Relaxed structures: bilayer NbRuTe4

The layers stand free in vacuum.

One layer alone (2 Nb, 2 Ru and 8 Te atoms), relaxed in r2SCAN+rVV10:
12
Lattice="3.6979 0 0 0 12.5298 0 0 0 25.92" pbc="T T F"
Te 0 4.148 14.238
Te 0 10.115 14.388
Te 1.849 0.883 14.78
Te 1.849 7.214 14.9
Nb 1.849 3.486 16.159
Ru 1.849 9.599 16.203
Ru 0 5.803 16.345
Nb 0 11.916 16.389
Te 0 8.188 17.647
Te 0 1.99 17.768
Te 1.849 5.286 18.16
Te 1.849 11.255 18.309
